Relaxed structures from a DFT study of a vacancy of W next to a vacancy of W in WSe2 (P63/mmc); 2H polytype, at the measured lattice

They can include metastable forms, forms that only their symmetry keeps from distorting, and reference structures, such as a clean host or a free molecule. Many lattices were held, and may come from another functional. Learned potentials proposed many of the starting structures, and made any amorphous part.

A supercell with the defect (80 Se and 38 W atoms), relaxed in r2SCAN:
118
Lattice="6.564 -11.3692 0 3.282 0 12.96 -11.487 -8.5269 0" pbc="T T T"
Se -3.281 -18.957 1.572
Se -4.923 -16.106 1.574
Se -1.642 -16.105 1.572
Se -6.57 -13.264 1.567
Se -3.29 -13.26 1.569
Se -0.003 -13.259 1.572
Se 3.286 -13.261 1.573
Se -8.211 -10.425 1.563
Se -4.93 -10.423 1.565
Se -1.647 -10.419 1.574
Se 1.639 -10.42 1.575
Se 4.927 -10.421 1.578
Se -6.566 -7.583 1.564
Se -3.285 -7.58 1.571
Se -0.001 -7.578 1.575
Se 3.283 -7.58 1.575
Se -4.921 -4.733 1.571
Se -1.637 -4.737 1.569
Se 1.644 -4.738 1.567
Se 0.011 -1.896 1.572
W -4.917 -18.003 3.243
W -1.639 -18.003 3.239
W -6.563 -15.156 3.242
W -3.282 -15.155 3.24
W 0 -15.155 3.238
W -8.205 -12.316 3.241
W -4.93 -12.318 3.241
W -1.647 -12.315 3.239
W 1.64 -12.315 3.241
W 4.93 -12.318 3.242
W -9.839 -9.479 3.248
W -6.569 -9.477 3.233
W -3.291 -9.474 3.24
W -0.003 -9.473 3.243
W 3.283 -9.476 3.244
W -4.927 -6.63 3.236
W -1.643 -6.629 3.24
W 1.641 -6.629 3.242
W -3.278 -3.788 3.24
W 0.006 -3.791 3.24
Se -3.275 -18.953 4.914
Se -4.919 -16.106 4.908
Se -1.639 -16.105 4.905
Se -6.567 -13.265 4.914
Se -3.287 -13.263 4.911
Se -0.006 -13.261 4.908
Se 3.284 -13.263 4.908
Se -8.197 -10.425 4.917
Se -4.934 -10.421 4.909
Se -1.649 -10.42 4.909
Se 1.638 -10.422 4.911
Se 4.928 -10.424 4.911
Se -6.562 -7.585 4.907
Se -3.288 -7.576 4.905
Se -0.002 -7.576 4.91
Se 3.282 -7.58 4.91
Se -4.923 -4.735 4.905
Se -1.637 -4.734 4.91
Se 1.646 -4.736 4.915
Se 0.007 -1.897 4.916
Se -1.597 -18.027 8.022
Se -3.267 -15.23 8.041
Se -4.949 -12.47 8.011
Se -0.018 -9.463 8.031
Se 3.277 -9.521 8.039
Se 6.578 -9.521 8.039
Se -3.319 -9.397 8.013
Se 4.928 -6.757 8.012
Se 1.655 -6.653 8.046
Se -1.632 -6.589 8.049
Se -4.89 -6.537 8.039
Se -0.001 -15.122 8.057
Se 3.302 -15.126 8.068
Se -1.71 -12.279 8.06
Se 1.622 -12.32 8.054
Se 4.925 -12.327 8.052
Se 0.087 -3.762 8.096
Se 3.384 -3.804 8.124
Se 1.723 -0.977 8.143
Se -5.82 -9.577 8.646
W -1.615 -16.11 9.729
W 1.64 -16.052 9.738
W -3.355 -13.316 9.668
W -0.043 -13.23 9.72
W 3.277 -13.246 9.737
W 1.622 -10.433 9.712
W 4.932 -10.448 9.72
W 8.245 -10.394 9.708
W -1.685 -10.34 9.717
W -0.01 -7.587 9.712
W 3.285 -7.643 9.711
W 6.568 -7.646 9.712
W -3.281 -7.483 9.749
W -6.528 -7.428 9.733
W 4.922 -4.907 9.703
W -1.607 -4.703 9.731
W 0.035 -1.829 9.721
W 1.707 -4.804 9.757
Se -7.301 -9.618 10.642
Se -5.037 -12.304 11.284
Se -1.752 -12.272 11.342
Se -3.379 -9.448 11.275
Se -1.638 -17.963 11.43
Se -3.298 -15.168 11.376
Se -0.018 -15.107 11.403
Se 3.304 -15.131 11.405
Se 1.606 -12.305 11.396
Se 4.932 -12.309 11.409
Se -0.019 -9.473 11.385
Se 3.275 -9.517 11.387
Se 6.585 -9.516 11.396
Se 1.643 -6.708 11.391
Se 4.926 -6.747 11.407
Se -4.92 -6.595 11.442
Se -1.609 -6.593 11.399
Se 3.305 -3.95 11.4
Se 0.07 -3.764 11.379
Se 1.694 -0.923 11.429
